Relaxed point defects in CaSn2O3 (Pnma)

Each is one defect in a periodic cell, named by the atoms that it adds and removes. Nearby atoms may have rearranged, and its site needn't be the most stable one. Unless it was free, the lattice is the bulk crystal's, which may come from another functional.

One interstitial Sn atom (Ca16O48Sn33, charge +1, atomic moments summing to 0.6 μB), loosely relaxed in r2SCAN+rVV10:
97
Lattice="11.4435 0 0 5.7217 0 -10.7741 0 13.9427 0" pbc="T T T"
Sn 15.991 1.364 -10.773
Sn 12.653 12.594 -10.763
Sn 10.261 1.268 -10.706
Sn 6.963 12.551 -10.747
Ca 7.205 3.404 -10.55
Ca 12.966 3.359 -10.525
Sn 6.05 8.466 -10.344
O 12.412 10.503 -10.167
O 6.558 10.523 -10.085
O 8.795 4.889 -9.608
O 14.446 4.93 -9.554
O 8.696 1.904 -9.536
O 14.446 1.904 -9.537
O 5.895 4.959 -9.287
O 5.843 1.936 -9.244
O 11.572 1.891 -9.208
O 11.612 4.85 -9.159
O 9.553 10.503 -8.767
O 15.192 10.467 -8.699
Ca 15.793 3.437 -8.255
Ca 10.049 3.379 -8.224
Sn 7.47 5.462 -8.06
Sn 9.848 8.469 -8.147
Sn 9.863 12.546 -8.103
Sn 15.537 12.535 -8.121
Sn 7.383 1.366 -8.015
Sn 13.144 1.352 -7.999
Sn 13.176 5.479 -7.991
Sn 15.424 8.384 -8.041
Ca 7.205 10.516 -7.872
Ca 12.906 10.493 -7.884
O 7.682 3.438 -7.417
O 13.449 3.413 -7.402
O 5.658 8.964 -6.969
O 11.399 8.959 -6.906
O 5.692 12.032 -6.93
O 11.403 11.976 -6.875
O 8.541 8.978 -6.631
O 8.557 11.987 -6.579
O 14.258 12.012 -6.57
O 14.235 9.042 -6.459
O 4.817 3.494 -5.996
O 10.517 3.48 -5.974
Ca 4.368 10.538 -5.659
Ca 10.048 10.478 -5.585
Sn 4.479 1.431 -5.385
Sn 10.204 1.411 -5.358
Sn 10.18 5.549 -5.412
Sn 4.525 5.556 -5.408
Sn 6.964 8.393 -5.436
Sn 6.995 12.546 -5.379
Sn 12.669 8.444 -5.314
Sn 12.703 12.525 -5.331
Ca 7.126 3.482 -5.16
Ca 12.833 3.471 -5.194
O 6.7 10.458 -4.81
O 12.353 10.481 -4.694
O 2.915 2.013 -4.182
O 8.636 1.985 -4.169
O 2.923 5.001 -4.232
O 8.632 4.991 -4.198
O 5.783 1.981 -3.853
O 11.506 1.994 -3.831
O 5.778 5.006 -3.832
O 11.487 5.014 -3.848
O 3.867 10.653 -3.424
O 9.516 10.565 -3.343
Sn 4.323 8.623 -3.025
Ca 4.285 3.477 -2.885
Ca 9.967 3.491 -2.875
Sn 9.869 12.617 -2.764
Sn 1.637 5.53 -2.741
Sn 9.778 8.501 -2.743
Sn 4.07 12.644 -2.678
Sn 7.338 1.443 -2.632
Sn 1.635 1.459 -2.644
Sn 7.356 5.558 -2.631
Ca 7.208 10.584 -2.543
Ca 1.455 10.44 -2.433
O 7.665 3.505 -2.02
O 1.949 3.569 -2.032
O 5.747 9.013 -1.613
O 2.97 8.938 -1.474
O 11.319 9.018 -1.491
O 5.651 12.019 -1.519
O 11.387 12.021 -1.515
O 8.49 12.132 -1.256
O 8.541 9.069 -1.184
O 2.796 11.936 -1.164
O 4.851 3.288 -0.638
O 10.535 3.436 -0.623
Sn 2.659 7.213 -0.429
Ca 4.364 10.473 -0.258
Ca 9.893 10.692 -0.204
Sn 4.789 5.306 -0.026
Sn 10.256 5.47 -0.014
Sn 6.982 8.447 -0.025

One interstitial Sn atom (Ca16O48Sn33, charge +3, atomic moments summing to 0.8 μB), loosely relaxed in r2SCAN+rVV10:
97
Lattice="11.4435 0 0 5.7217 0 -10.7741 0 13.9427 0" pbc="T T T"
Sn 10.082 1.386 -10.663
Sn 15.858 1.394 -10.676
Sn 15.769 5.551 -10.689
Ca 7.015 3.505 -10.464
Ca 12.764 3.398 -10.449
O 6.743 10.285 -10.255
O 12.503 10.446 -10.237
O 8.619 5.073 -9.728
O 14.232 1.867 -9.5
O 8.518 2.029 -9.481
O 14.296 4.931 -9.43
O 11.431 4.961 -9.184
O 5.676 2.017 -9.119
O 11.357 1.961 -9.123
O 5.864 5.205 -9.148
Sn 7.65 6.694 -9.043
O 9.627 10.424 -8.816
O 15.376 10.455 -8.831
Ca 15.461 3.351 -8.186
Ca 9.843 3.532 -8.172
Sn 15.666 8.415 -8.222
Sn 9.917 12.524 -8.176
Sn 15.671 12.505 -8.222
Sn 9.974 8.454 -8.147
Sn 7.253 1.305 -7.999
Sn 12.905 1.332 -7.953
Ca 7.299 10.441 -7.98
Ca 13.038 10.453 -7.983
Sn 12.958 5.477 -7.919
O 13.269 3.396 -7.322
O 7.569 3.295 -7.17
Sn 6.572 5.074 -7.149
O 5.828 8.895 -7.03
O 11.54 8.921 -7.004
O 5.794 11.944 -7.017
O 11.506 11.963 -7.021
O 14.385 8.945 -6.693
O 14.382 11.962 -6.684
O 8.673 8.953 -6.625
O 8.651 11.928 -6.647
O 5.002 4.14 -6.255
O 10.403 3.396 -5.917
Ca 4.456 10.447 -5.728
Ca 10.193 10.465 -5.667
Sn 12.843 8.361 -5.468
Sn 7.083 12.487 -5.467
Sn 12.804 12.521 -5.501
Sn 7.093 8.399 -5.43
Sn 10.088 1.338 -5.293
Sn 10.057 5.44 -5.313
Ca 12.727 3.387 -5.078
Sn 4.365 5.879 -5.032
Sn 4.325 0.745 -4.9
O 12.517 10.439 -4.921
Ca 6.984 3.252 -4.849
O 6.748 10.434 -4.843
O 2.817 1.852 -4.064
O 2.818 4.898 -4.115
O 8.503 4.86 -4.1
O 8.554 1.831 -4.003
O 11.394 1.902 -3.76
O 11.375 4.942 -3.776
O 5.633 1.808 -3.667
O 5.642 4.919 -3.664
O 3.923 10.547 -3.47
O 9.594 10.472 -3.445
Sn 9.803 8.401 -2.91
Sn 4.235 8.481 -2.86
Ca 4.118 3.385 -2.787
Ca 9.898 3.406 -2.758
Sn 9.904 12.521 -2.796
Ca 1.541 10.538 -2.712
Sn 4.195 12.504 -2.732
Sn 1.507 5.476 -2.597
Ca 7.267 10.489 -2.579
Sn 1.478 1.369 -2.523
Sn 7.271 5.452 -2.529
Sn 7.27 1.311 -2.447
O 1.775 3.438 -1.953
O 7.546 3.381 -1.939
O 11.44 8.994 -1.798
O 5.75 8.973 -1.607
O 11.473 11.938 -1.59
O 5.755 11.99 -1.575
O 2.905 9.011 -1.364
O 8.606 8.937 -1.304
O 2.885 11.927 -1.272
O 8.615 11.965 -1.262
O 4.732 3.415 -0.566
O 10.392 3.514 -0.458
Sn 1.271 8.445 -0.383
Ca 10.091 10.435 -0.321
Ca 4.449 10.456 -0.268
Sn 4.596 5.47 -0.089
Sn 7.053 8.39 -0.079
Sn 1.313 12.448 -0.059
Sn 7.076 12.524 -0.024

One interstitial Sn atom (Ca16O48Sn33, charge -4), loosely relaxed in r2SCAN+rVV10:
97
Lattice="11.4435 0 0 5.7217 0 -10.7741 0 13.9427 0" pbc="T T T"
Sn 10.2 1.032 -10.717
Ca 12.633 3.477 -10.714
Sn 7.107 8.339 -10.68
Ca 7.054 3.58 -10.603
Sn 10.106 6.064 -10.531
Sn 7.311 12.348 -10.48
O 6.66 10.308 -10.041
O 8.567 2.026 -9.788
O 14.244 2.009 -9.818
O 12.074 11.567 -9.808
O 14.176 4.944 -9.606
O 8.525 5.112 -9.522
O 5.67 1.996 -9.396
O 5.613 4.982 -9.372
O 11.361 4.838 -9.332
O 11.435 1.963 -9.241
O 9 11.412 -9.119
Sn 11.647 8.172 -8.958
O 15.283 10.613 -8.697
Sn 13.05 0.96 -8.392
Ca 9.861 3.402 -8.402
Ca 15.474 3.419 -8.371
Sn 7.268 1.367 -8.265
Sn 12.831 5.724 -8.063
Sn 15.482 8.519 -8.069
Sn 15.651 12.689 -8.064
Sn 7.098 5.525 -8.028
Ca 13.005 10.788 -8.004
Sn 9.893 12.86 -7.939
Ca 7.262 10.594 -7.81
O 7.555 3.424 -7.599
Sn 9.599 7.634 -7.197
O 13.831 2.324 -7.061
O 5.593 9.091 -6.823
O 11.368 11.858 -6.801
O 5.723 12.069 -6.825
O 14.124 9.137 -6.591
O 14.309 12.123 -6.528
O 8.422 9.184 -6.434
O 8.585 12.068 -6.419
O 10.584 3.227 -6.196
O 4.715 3.614 -6.177
O 10.975 8.457 -5.801
Sn 10.436 5.268 -5.671
Sn 4.244 1.548 -5.644
Sn 4.38 5.623 -5.559
Ca 4.302 10.604 -5.587
Ca 7.036 3.452 -5.382
Ca 10.063 10.518 -5.435
Sn 10.182 1.295 -5.318
Ca 12.891 3.379 -5.318
Sn 6.849 8.58 -5.252
Sn 7.007 12.641 -5.265
Sn 12.683 12.592 -5.332
Sn 12.861 8.538 -5.051
O 8.693 4.937 -4.653
O 6.639 10.595 -4.617
O 12.448 10.598 -4.609
O 8.583 2.041 -4.286
O 2.895 4.978 -4.269
O 2.917 2.026 -4.155
O 5.716 2.072 -4.103
O 5.782 5.081 -4.079
O 11.482 4.928 -3.938
O 11.486 2.016 -3.833
O 3.786 10.429 -3.37
O 9.638 10.433 -3.19
Sn 7.477 5.712 -3.129
Ca 9.885 3.516 -3.011
Ca 4.314 3.55 -2.942
Sn 4.133 12.483 -2.757
Sn 7.119 1.64 -2.701
Sn 1.613 5.559 -2.75
Sn 9.972 8.329 -2.71
Sn 4.132 8.429 -2.7
Sn 1.63 1.505 -2.617
Sn 9.989 12.522 -2.552
Ca 1.522 10.466 -2.362
Ca 7.35 10.472 -2.401
O 7.619 3.779 -2.22
O 1.971 3.558 -2.029
O 5.791 11.977 -1.699
O 5.8 8.973 -1.603
O 11.499 8.873 -1.434
O 11.507 11.929 -1.344
O 5.183 2.513 -1.165
O 8.6 8.823 -1.165
O 2.922 11.893 -1.187
O 2.939 9 -1.09
O 8.622 11.945 -1.082
O 10.44 3.494 -0.779
Sn 7.044 7.536 -0.727
Sn 6.988 13.012 -0.271
Sn 10.122 1.449 -0.187
Ca 10.135 10.404 -0.154
Sn 9.992 5.487 -0.089
Ca 4.582 10.572 -0.056

One Sn vacancy (Ca16O48Sn31, charge -2), loosely relaxed in r2SCAN+rVV10:
95
Lattice="11.4435 0 0 5.7217 0 -10.7741 0 13.9427 0" pbc="T T T"
Sn 12.823 8.408 -10.766
Sn 12.787 12.476 -10.712
Ca 7.002 3.507 -10.611
Ca 12.715 3.487 -10.584
O 12.467 10.438 -10.105
O 8.538 2.047 -9.593
O 14.249 1.997 -9.601
O 8.523 5.004 -9.602
O 14.243 4.974 -9.604
O 6.272 11.43 -9.637
O 5.659 2.039 -9.257
O 11.386 1.989 -9.268
O 5.673 5.012 -9.281
O 11.383 4.993 -9.272
O 15.329 10.278 -8.734
O 9.587 10.414 -8.738
Ca 9.874 3.501 -8.287
Ca 15.582 3.508 -8.284
Sn 4.408 12.34 -8.271
Sn 7.234 1.413 -8.101
Sn 12.96 1.41 -8.072
Sn 7.234 5.524 -8.055
Sn 12.953 5.551 -8.077
Sn 15.648 8.281 -8.083
Sn 9.923 8.371 -8.113
Sn 9.945 12.452 -8.103
Ca 7.287 10.446 -7.901
Ca 13.063 10.402 -7.873
O 13.244 3.487 -7.451
O 7.529 3.48 -7.44
O 5.799 8.893 -6.938
O 11.504 8.907 -6.915
O 11.501 11.895 -6.883
O 5.771 11.898 -6.802
O 8.655 8.913 -6.568
O 8.641 11.917 -6.564
O 14.383 11.864 -6.607
O 14.366 8.859 -6.542
O 4.685 3.513 -6.04
O 10.381 3.505 -6.035
Ca 4.428 10.399 -5.584
Ca 10.169 10.41 -5.58
Sn 4.391 1.431 -5.445
Sn 10.082 1.43 -5.43
Sn 4.392 5.581 -5.384
Sn 10.091 5.571 -5.395
Sn 7.081 8.334 -5.378
Sn 12.869 12.388 -5.351
Sn 12.778 8.339 -5.348
Sn 7.093 12.418 -5.31
Ca 7.003 3.494 -5.188
Ca 12.724 3.522 -5.203
O 12.508 10.35 -4.69
O 6.793 10.362 -4.737
O 2.817 2.025 -4.278
O 8.525 1.998 -4.215
O 2.812 5.007 -4.208
O 8.531 4.976 -4.204
O 5.671 1.993 -3.887
O 11.393 1.996 -3.92
O 5.675 4.984 -3.857
O 11.389 4.998 -3.874
O 3.945 10.562 -3.353
O 9.564 10.555 -3.386
Ca 4.138 3.489 -2.904
Ca 9.881 3.484 -2.9
Sn 1.539 1.41 -2.754
Sn 4.253 8.446 -2.766
Sn 7.235 1.421 -2.681
Sn 1.514 5.582 -2.661
Sn 7.25 5.559 -2.668
Sn 9.942 8.473 -2.724
Sn 9.918 12.54 -2.709
Sn 4.133 12.53 -2.612
Ca 7.307 10.482 -2.482
Ca 1.597 10.267 -2.305
O 1.806 3.458 -2.083
O 7.536 3.484 -2.055
O 5.87 8.924 -1.567
O 11.535 11.993 -1.594
O 11.414 8.98 -1.527
O 5.765 11.957 -1.478
O 3.054 8.856 -1.247
O 8.633 8.999 -1.178
O 8.661 11.961 -1.129
O 2.874 11.909 -1.043
O 4.662 3.488 -0.65
O 10.392 3.499 -0.649
Ca 4.391 10.346 -0.218
Ca 10.301 10.43 -0.201
Sn 1.273 12.9 -0.114
Sn 4.356 1.435 -0.026
Sn 10.105 1.431 -0.017
Sn 4.364 5.58 -0.039
Sn 10.081 5.575 -0.037

One Sn vacancy (Ca16O48Sn31), loosely relaxed in r2SCAN+rVV10:
95
Lattice="11.4435 0 0 5.7217 0 -10.7741 0 13.9427 0" pbc="T T T"
Sn 15.845 5.462 -10.753
Sn 10.128 1.386 -10.674
Sn 10.123 5.543 -10.717
Sn 15.909 1.302 -10.57
Ca 12.751 3.435 -10.48
Ca 7.049 3.417 -10.444
O 12.432 10.471 -10.207
O 6.319 11.929 -9.8
O 8.538 1.905 -9.46
O 14.296 1.928 -9.499
O 8.568 4.94 -9.507
O 14.29 4.927 -9.531
O 5.701 4.952 -9.205
O 11.423 4.963 -9.176
O 11.422 1.944 -9.147
O 5.711 1.943 -9.045
O 9.53 10.47 -8.858
O 15.406 10.425 -8.833
Ca 9.927 3.47 -8.167
Ca 15.614 3.482 -8.155
Sn 9.871 8.41 -8.249
Sn 15.655 8.372 -8.232
Sn 9.908 12.49 -8.183
Sn 15.713 12.493 -8.247
Ca 7.219 10.576 -8.08
Sn 12.995 1.381 -7.952
Sn 7.268 5.526 -7.996
Sn 13.001 5.53 -8.004
Ca 13.026 10.442 -7.979
Sn 7.296 1.436 -7.846
O 13.285 3.461 -7.36
O 7.589 3.497 -7.319
O 11.471 8.917 -7.055
O 5.795 8.964 -7.081
O 11.462 11.911 -6.972
O 5.729 11.974 -6.907
O 14.35 8.907 -6.698
O 8.606 8.972 -6.717
O 8.592 11.931 -6.66
O 14.331 11.906 -6.669
O 10.454 3.42 -5.893
O 4.719 3.462 -5.91
Ca 4.408 10.425 -5.695
Ca 10.132 10.397 -5.7
Sn 12.766 8.32 -5.511
Sn 7.055 8.373 -5.517
Sn 7.058 12.435 -5.392
Sn 12.795 12.392 -5.414
Sn 10.136 1.349 -5.302
Sn 4.47 1.392 -5.333
Sn 4.405 5.55 -5.275
Sn 10.161 5.524 -5.283
Ca 7.061 3.494 -5.063
Ca 12.775 3.471 -5.115
O 12.475 10.336 -4.822
O 6.726 10.394 -4.838
O 2.869 1.972 -4.148
O 8.589 1.975 -4.1
O 8.598 4.959 -4.091
O 2.855 4.94 -4.049
O 5.732 1.954 -3.767
O 5.726 4.986 -3.766
O 11.458 1.884 -3.727
O 11.458 4.929 -3.743
O 9.485 10.546 -3.51
O 3.911 10.645 -3.454
Sn 4.223 8.487 -2.865
Sn 9.755 12.529 -2.899
Ca 9.92 3.437 -2.779
Ca 4.243 3.46 -2.78
Sn 9.888 8.476 -2.779
Sn 1.638 1.357 -2.658
Sn 4.102 12.593 -2.735
Sn 7.302 1.418 -2.563
Sn 7.305 5.559 -2.571
Ca 7.224 10.481 -2.576
Sn 1.563 5.473 -2.509
Ca 1.527 10.232 -2.477
O 7.57 3.48 -1.953
O 1.889 3.271 -1.908
O 11.43 11.962 -1.846
O 5.802 8.948 -1.633
O 11.348 9.028 -1.575
O 5.679 11.997 -1.568
O 2.993 8.912 -1.378
O 8.579 9.037 -1.255
O 8.584 12 -1.258
O 2.776 12 -1.181
Sn 1.132 13.018 -0.595
O 10.46 3.292 -0.53
O 4.703 3.433 -0.521
Ca 4.336 10.394 -0.319
Ca 10.201 10.513 -0.313
Sn 7.052 8.422 -0.068
Sn 7.002 12.512 -0.032

One Sn vacancy (Ca16O48Sn31, charge -1, atomic moments summing to 0.8 μB), loosely relaxed in r2SCAN+rVV10:
95
Lattice="11.4435 0 0 5.7217 0 -10.7741 0 13.9427 0" pbc="T T T"
Sn 10.113 1.401 -10.687
Sn 15.854 1.362 -10.651
Sn 15.836 5.518 -10.738
Sn 10.115 5.554 -10.725
Ca 7.03 3.45 -10.489
Ca 12.741 3.455 -10.486
O 12.44 10.447 -10.201
O 6.265 11.642 -9.759
O 8.548 1.969 -9.473
O 14.278 1.965 -9.494
O 14.276 4.946 -9.525
O 8.555 4.961 -9.515
O 11.413 1.957 -9.156
O 5.7 4.972 -9.199
O 11.413 4.973 -9.182
O 5.697 1.969 -9.122
O 15.355 10.337 -8.82
O 9.542 10.434 -8.847
Sn 15.768 12.41 -8.305
Ca 9.91 3.481 -8.182
Ca 15.611 3.488 -8.181
Sn 15.635 8.316 -8.179
Sn 9.885 8.387 -8.213
Sn 9.91 12.46 -8.195
Sn 12.988 1.401 -7.956
Sn 7.264 5.523 -7.987
Sn 12.989 5.54 -8
Ca 13.038 10.416 -7.972
Ca 7.242 10.499 -8.015
Sn 7.269 1.434 -7.916
O 13.272 3.479 -7.357
O 7.567 3.486 -7.333
O 5.786 8.92 -7.038
O 11.476 8.914 -7.024
O 11.47 11.906 -6.985
O 5.738 11.938 -6.898
O 8.618 8.946 -6.678
O 8.605 11.925 -6.658
O 14.343 11.89 -6.688
O 14.343 8.885 -6.65
O 4.718 3.491 -5.934
O 10.426 3.476 -5.919
Ca 4.407 10.419 -5.686
Ca 10.141 10.412 -5.68
Sn 7.062 8.349 -5.472
Sn 12.756 8.333 -5.461
Sn 4.438 1.416 -5.352
Sn 7.065 12.434 -5.394
Sn 12.819 12.407 -5.436
Sn 10.116 1.4 -5.329
Sn 4.407 5.574 -5.291
Sn 10.136 5.562 -5.293
Ca 7.042 3.503 -5.079
Ca 12.757 3.507 -5.11
O 6.752 10.383 -4.833
O 12.475 10.357 -4.806
O 2.853 2.006 -4.175
O 8.567 1.995 -4.114
O 2.846 4.979 -4.081
O 8.577 4.972 -4.098
O 5.709 1.976 -3.788
O 11.434 1.951 -3.793
O 5.709 4.992 -3.767
O 11.434 4.976 -3.76
O 3.926 10.605 -3.451
O 9.52 10.565 -3.488
Sn 4.235 8.469 -2.88
Ca 4.201 3.477 -2.798
Ca 9.914 3.464 -2.795
Sn 9.908 8.48 -2.801
Sn 9.825 12.546 -2.836
Sn 1.593 1.389 -2.674
Sn 4.127 12.559 -2.719
Sn 7.277 1.422 -2.585
Sn 7.287 5.556 -2.572
Ca 7.26 10.482 -2.573
Sn 1.552 5.53 -2.532
Ca 1.557 10.25 -2.446
O 1.851 3.366 -1.959
O 7.56 3.481 -1.959
O 11.479 11.985 -1.76
O 5.829 8.928 -1.653
O 11.374 9.007 -1.6
O 5.72 11.971 -1.559
O 3.016 8.875 -1.377
O 8.598 9.014 -1.266
O 2.829 11.93 -1.161
O 8.616 11.974 -1.229
O 4.693 3.449 -0.54
O 10.429 3.403 -0.54
Sn 1.218 12.92 -0.395
Ca 4.364 10.348 -0.318
Ca 10.243 10.463 -0.295
Sn 7.07 8.406 -0.08
Sn 7.029 12.491 -0.019

One Ca vacancy (Ca15O48Sn32, charge -2), loosely relaxed in r2SCAN+rVV10:
95
Lattice="11.4435 0 0 5.7217 0 -10.7741 0 13.9427 0" pbc="T T T"
Sn 15.961 1.51 -10.767
Sn 15.958 5.479 -10.765
Sn 7.056 8.38 -10.765
Sn 12.781 8.39 -10.758
Sn 7.058 12.533 -10.765
Sn 12.782 12.523 -10.758
Ca 12.794 3.489 -10.634
O 6.765 10.457 -10.146
O 12.484 10.457 -10.138
O 14.259 1.957 -9.644
O 14.258 5.022 -9.641
O 8.644 1.911 -9.473
O 8.642 5.065 -9.472
O 11.443 1.994 -9.334
O 11.441 4.982 -9.331
O 5.545 1.887 -9.048
O 5.544 5.091 -9.047
O 9.623 10.458 -8.73
O 15.34 10.459 -8.725
Ca 9.89 3.488 -8.305
Ca 15.58 3.489 -8.262
Sn 12.98 1.433 -8.111
Sn 7.261 1.495 -8.05
Sn 12.978 5.537 -8.107
Sn 9.922 8.388 -8.114
Sn 15.629 8.387 -8.111
Sn 9.922 12.528 -8.114
Sn 15.63 12.532 -8.111
Sn 7.26 5.479 -8.049
Ca 7.288 10.457 -7.897
Ca 13.014 10.457 -7.885
O 7.585 3.487 -7.359
O 13.262 3.485 -7.439
O 5.762 8.959 -6.919
O 11.487 8.963 -6.908
O 5.762 11.955 -6.92
O 11.487 11.951 -6.909
O 8.631 8.965 -6.579
O 14.349 8.965 -6.563
O 8.631 11.948 -6.58
O 14.35 11.95 -6.563
O 4.661 3.488 -6.001
O 10.43 3.488 -6.022
Ca 4.437 10.457 -5.593
Ca 10.15 10.457 -5.59
Sn 4.376 1.413 -5.44
Sn 10.123 1.434 -5.421
Sn 10.125 5.54 -5.414
Sn 4.373 5.562 -5.43
Sn 7.06 8.378 -5.398
Sn 12.778 8.388 -5.372
Sn 7.06 12.535 -5.397
Sn 12.778 12.523 -5.372
Ca 7.004 3.487 -5.165
Ca 12.763 3.485 -5.146
O 6.77 10.457 -4.766
O 12.483 10.457 -4.75
O 2.813 1.923 -4.235
O 8.543 1.975 -4.222
O 2.813 5.043 -4.226
O 8.544 4.995 -4.218
O 5.671 1.949 -3.891
O 11.389 1.961 -3.86
O 5.673 5.02 -3.887
O 11.389 5.004 -3.855
O 3.906 10.457 -3.341
O 9.626 10.458 -3.338
Ca 4.145 3.483 -2.939
Ca 9.878 3.483 -2.892
Sn 7.244 1.418 -2.692
Sn 7.245 5.549 -2.688
Sn 4.193 8.388 -2.717
Sn 9.917 8.388 -2.712
Sn 4.193 12.526 -2.717
Sn 9.917 12.527 -2.713
Sn 1.525 1.47 -2.608
Sn 1.522 5.481 -2.595
Ca 1.567 10.456 -2.501
Ca 7.286 10.457 -2.514
O 1.843 3.475 -2.225
O 7.49 3.483 -2.135
O 5.767 8.96 -1.523
O 11.486 8.964 -1.523
O 5.767 11.955 -1.523
O 11.486 11.95 -1.524
O 2.904 8.965 -1.186
O 8.625 8.967 -1.183
O 2.905 11.948 -1.187
O 8.626 11.948 -1.184
O 4.699 3.493 -0.69
O 10.218 3.495 -0.645
Ca 4.428 10.457 -0.203
Ca 10.155 10.458 -0.195
Sn 4.334 1.477 -0.053
Sn 4.334 5.508 -0.049

One Ca vacancy (Ca15O48Sn32), loosely relaxed in r2SCAN+rVV10:
95
Lattice="11.4435 0 0 5.7217 0 -10.7741 0 13.9427 0" pbc="T T T"
Sn 10.188 1.44 -10.756
Ca 13.009 3.48 -10.552
O 6.805 10.499 -10.189
O 12.527 10.467 -10.175
Sn 7.294 3.7 -9.916
O 5.957 2.043 -9.662
O 5.794 4.943 -9.58
O 8.652 2.107 -9.454
O 8.797 4.9 -9.439
O 11.608 5.031 -9.384
O 11.57 1.961 -9.304
O 14.44 4.969 -9.318
O 14.493 2.019 -9.244
O 9.667 10.474 -8.759
O 15.393 10.474 -8.768
Sn 7.227 1.187 -8.161
Ca 4.544 3.544 -8.199
Ca 10.251 3.549 -8.163
Sn 9.961 8.401 -8.151
Sn 15.677 8.403 -8.148
Sn 9.954 12.521 -8.136
Sn 15.686 12.516 -8.143
Sn 13.017 5.566 -7.975
Sn 13.021 1.478 -7.909
Ca 7.317 10.457 -7.935
Ca 13.04 10.468 -7.921
O 7.047 3.188 -7.612
O 12.877 3.527 -7.313
O 5.799 8.95 -6.934
O 11.52 8.967 -6.939
O 5.797 11.952 -6.929
O 11.523 11.978 -6.936
O 8.656 8.955 -6.618
O 14.38 8.978 -6.62
O 8.66 11.955 -6.606
O 14.384 11.967 -6.617
O 4.329 3.554 -5.902
O 10.273 3.527 -5.846
Ca 4.451 10.462 -5.627
Ca 10.192 10.462 -5.633
Sn 7.096 8.429 -5.393
Sn 12.823 8.4 -5.414
Sn 7.097 12.519 -5.403
Sn 12.826 12.536 -5.403
Sn 4.105 1.496 -5.253
Sn 10.085 1.451 -5.251
Ca 6.916 3.563 -5.324
Sn 4.097 5.617 -5.283
Sn 10.106 5.628 -5.29
Ca 12.66 3.539 -5.008
O 6.802 10.468 -4.78
O 12.53 10.467 -4.793
O 8.424 5.084 -4.263
O 8.416 2.036 -4.216
O 5.611 2.045 -3.952
O 5.608 5.088 -3.978
O 2.709 4.982 -3.855
O 2.717 2.117 -3.816
O 11.331 5.021 -3.669
O 11.321 2.066 -3.641
O 3.95 10.487 -3.373
O 9.662 10.481 -3.382
Ca 9.668 3.569 -2.905
Ca 4.275 3.574 -2.812
Sn 4.236 8.427 -2.756
Sn 9.95 8.424 -2.759
Sn 9.941 12.535 -2.757
Sn 7.121 1.519 -2.685
Sn 7.13 5.663 -2.732
Sn 4.239 12.54 -2.746
Ca 1.595 10.471 -2.535
Ca 7.314 10.476 -2.523
Sn 1.393 5.602 -2.359
Sn 1.387 1.567 -2.303
O 7.301 3.6 -2.142
O 11.516 8.969 -1.554
O 11.523 11.998 -1.568
O 5.797 8.973 -1.546
O 5.803 11.985 -1.539
O 1.624 3.614 -1.3
O 2.941 8.973 -1.231
O 8.664 8.984 -1.228
O 2.939 11.974 -1.228
O 8.661 11.964 -1.223
O 9.773 3.428 -0.652
O 4.76 3.419 -0.612
Ca 4.461 10.472 -0.237
Ca 10.196 10.474 -0.243
Sn 10.027 5.464 -0.066
Sn 10.024 1.45 -0.033
Sn 4.466 5.471 -0.037
Sn 1.381 8.396 -0.012
Sn 7.107 8.403 -0.022
Sn 1.378 12.54 -0.025
Sn 7.109 12.525 -0.004

One Ca vacancy (Ca15O48Sn32, charge -1, atomic moments summing to 0.8 μB), loosely relaxed in r2SCAN+rVV10:
95
Lattice="11.4435 0 0 5.7217 0 -10.7741 0 13.9427 0" pbc="T T T"
Sn 15.963 1.503 -10.768
Sn 15.963 5.474 -10.767
Sn 7.055 8.385 -10.765
Sn 12.782 8.393 -10.757
Sn 7.057 12.532 -10.772
Sn 12.782 12.524 -10.761
Ca 12.803 3.489 -10.636
O 6.768 10.457 -10.153
O 12.488 10.458 -10.147
O 14.272 1.963 -9.635
O 14.272 5.017 -9.636
O 8.647 1.975 -9.483
O 8.646 5.005 -9.481
O 11.448 1.992 -9.344
O 11.448 4.986 -9.347
O 5.549 5.05 -9.054
O 5.547 1.921 -9.048
O 9.626 10.458 -8.733
O 15.349 10.457 -8.725
Ca 9.949 3.492 -8.284
Ca 15.55 3.49 -8.236
Sn 12.978 1.432 -8.117
Sn 7.265 1.547 -8.098
Sn 7.262 5.442 -8.096
Sn 12.977 5.549 -8.119
Sn 9.927 8.394 -8.119
Sn 15.636 8.39 -8.111
Sn 9.926 12.521 -8.121
Sn 15.634 12.525 -8.117
Ca 7.288 10.456 -7.901
Ca 13.015 10.456 -7.89
O 13.23 3.489 -7.448
O 7.572 3.489 -7.33
O 5.77 8.953 -6.91
O 11.49 8.959 -6.911
O 5.769 11.961 -6.918
O 11.49 11.954 -6.915
O 8.632 8.961 -6.582
O 14.353 8.962 -6.567
O 8.631 11.953 -6.584
O 14.353 11.954 -6.571
O 4.648 3.487 -5.986
O 10.413 3.486 -6.009
Ca 4.434 10.458 -5.596
Ca 10.154 10.458 -5.596
Sn 4.379 1.413 -5.419
Sn 10.11 1.436 -5.404
Sn 10.111 5.538 -5.403
Sn 4.375 5.562 -5.416
Sn 7.069 8.398 -5.38
Sn 12.783 8.394 -5.372
Sn 7.065 12.521 -5.388
Sn 12.782 12.52 -5.376
Ca 6.995 3.488 -5.127
Ca 12.756 3.486 -5.149
O 6.772 10.462 -4.759
O 12.487 10.458 -4.755
O 2.809 1.924 -4.236
O 8.535 1.973 -4.209
O 2.81 5.043 -4.227
O 8.536 5 -4.207
O 5.67 1.945 -3.874
O 11.388 1.957 -3.86
O 5.668 5.026 -3.874
O 11.386 5.008 -3.859
O 3.908 10.453 -3.341
O 9.628 10.454 -3.341
Ca 4.14 3.483 -2.939
Ca 9.877 3.484 -2.894
Sn 7.243 1.414 -2.672
Sn 7.242 5.556 -2.672
Sn 4.194 8.387 -2.72
Sn 9.917 8.388 -2.716
Sn 4.191 12.517 -2.728
Sn 9.915 12.518 -2.723
Sn 1.523 1.469 -2.607
Sn 1.518 5.48 -2.597
Ca 1.564 10.454 -2.505
Ca 7.283 10.456 -2.503
O 1.838 3.474 -2.226
O 7.489 3.484 -2.132
O 5.764 8.953 -1.521
O 11.485 8.959 -1.523
O 5.763 11.963 -1.525
O 11.483 11.954 -1.528
O 2.901 8.958 -1.189
O 8.626 8.96 -1.185
O 2.902 11.952 -1.195
O 8.626 11.954 -1.189
O 4.699 3.492 -0.693
O 10.222 3.491 -0.642
Ca 4.427 10.457 -0.208
Ca 10.15 10.457 -0.199
Sn 4.335 1.481 -0.059
Sn 4.333 5.498 -0.058
